Relaxed surfaces of CeCu2Ge2 (I4/mmm)

Miller indices refer to the conventional cell with roughly a = 4.2 Å, c = 10.1 Å. A slab's termination, or an adsorbate's site, needn't be the most stable one. Unless it was free, the lattice is the bulk crystal's, which may come from another functional.

A (001) slab (8 Ce, 16 Cu and 16 Ge atoms), relaxed in r2SCAN:
40
Lattice="8.287 0 0 -0.0105 8.287 0 0 0 25.8106" pbc="T T F"
Ce 0 0 8.201
Ce 4.144 0 8.201
Ge 2.072 2.042 9.046
Ge 6.215 2.042 9.046
Ge 2.061 6.245 9.046
Ge 6.205 6.245 9.046
Cu 2.067 4.144 10.322
Cu 6.21 4.144 10.322
Cu 0 2.146 10.35
Cu 4.143 2.146 10.35
Cu 4.133 6.141 10.35
Cu 8.277 6.141 10.35
Cu 2.072 0 10.476
Cu 6.215 0 10.476
Ge 0 0 11.639
Ge 4.144 0 11.639
Ge -0.005 4.144 11.669
Ge 4.138 4.144 11.669
Ce 2.069 2.087 12.905
Ce 6.213 2.087 12.905
Ce 2.064 6.2 12.905
Ce 6.207 6.2 12.905
Ge -0.005 4.144 14.141
Ge 4.138 4.144 14.141
Ge 0 0 14.171
Ge 4.144 0 14.171
Cu 2.072 0 15.334
Cu 6.215 0 15.334
Cu 0 2.146 15.46
Cu 4.143 2.146 15.46
Cu 2.067 4.144 15.489
Cu 6.21 4.144 15.489
Cu 4.133 6.141 15.46
Cu 8.277 6.141 15.46
Ge 2.072 2.042 16.765
Ge 6.215 2.042 16.765
Ge 2.061 6.245 16.765
Ge 6.205 6.245 16.765
Ce 0 0 17.61
Ce 4.144 0 17.61

A (001) slab with H added as an adsorbate (8 Ce, 16 Cu, 16 Ge and 1 H atoms), relaxed in r2SCAN with the first 22 atoms held:
41
Lattice="8.287 0 0 -0.0105 8.287 0 0 0 25.8106" pbc="T T F"
Ce 0 0 6.951
Ce 4.144 0 6.951
Ge 2.072 2.042 7.796
Ge 6.215 2.042 7.796
Ge 2.061 6.245 7.796
Ge 6.205 6.245 7.796
Cu 0 2.146 9.1
Cu 4.143 2.146 9.1
Cu 2.067 4.144 9.072
Cu 6.21 4.144 9.072
Cu 4.133 6.141 9.1
Cu 8.277 6.141 9.1
Cu 2.072 0 9.226
Cu 6.215 0 9.226
Ge 0 0 10.389
Ge 4.144 0 10.389
Ge -0.005 4.144 10.419
Ge 4.138 4.144 10.419
Ce 2.069 2.087 11.655
Ce 6.213 2.087 11.655
Ce 2.064 6.2 11.655
Ce 6.207 6.2 11.655
Ge 0.011 0 12.939
Ge 4.13 0 12.94
Ge 0.018 4.145 12.902
Ge 4.115 4.141 12.901
Cu 2.07 0 14.128
Cu 6.214 0.001 14.077
Cu 0.057 2.133 14.22
Cu 4.084 2.131 14.221
Cu 6.21 4.144 14.159
Cu 0.052 6.156 14.221
Cu 4.078 6.153 14.22
Cu 2.067 4.144 14.305
Ge 6.214 2.079 15.387
Ge 6.208 6.209 15.387
Ge 2.07 2.005 15.581
Ge 2.065 6.282 15.582
Ce 4.285 -0.001 16.501
Ce 8.146 0.001 16.502
H 6.215 0.001 17.758

A (001) slab with H added as an adsorbate (8 Ce, 16 Cu, 16 Ge and 1 H atoms), relaxed in r2SCAN with the first 22 atoms held:
41
Lattice="8.287 0 0 -0.0105 8.287 0 0 0 25.8106" pbc="T T F"
Ce 0 0 6.951
Ce 4.144 0 6.951
Ge 2.072 2.042 7.796
Ge 6.215 2.042 7.796
Ge 2.061 6.245 7.796
Ge 6.205 6.245 7.796
Cu 0 2.146 9.1
Cu 4.143 2.146 9.1
Cu 2.067 4.144 9.072
Cu 6.21 4.144 9.072
Cu 4.133 6.141 9.1
Cu 8.277 6.141 9.1
Cu 2.072 0 9.226
Cu 6.215 0 9.226
Ge 0 0 10.389
Ge 4.144 0 10.389
Ge -0.005 4.144 10.419
Ge 4.138 4.144 10.419
Ce 2.069 2.087 11.655
Ce 6.213 2.087 11.655
Ce 2.064 6.2 11.655
Ce 6.207 6.2 11.655
Ge -0.005 4.136 12.903
Ge 4.128 4.137 12.903
Ge 4.145 8.258 12.922
Ge 8.264 8.269 12.922
Cu 6.215 0.102 14.115
Cu 2.061 8.234 14.081
Cu 4.218 2.125 14.214
Cu 8.209 2.131 14.219
Cu 2.06 4.263 14.227
Cu 0.018 6.138 14.239
Cu 4.103 6.134 14.24
Cu 6.207 4.149 14.262
Ge 2.071 2.079 15.334
Ge 6.203 6.283 15.479
Ge 6.212 2.085 15.614
Ge 2.059 6.261 15.596
Ce 0.023 0.022 16.396
Ce 4.119 0.018 16.395
H 2.066 1.378 16.93
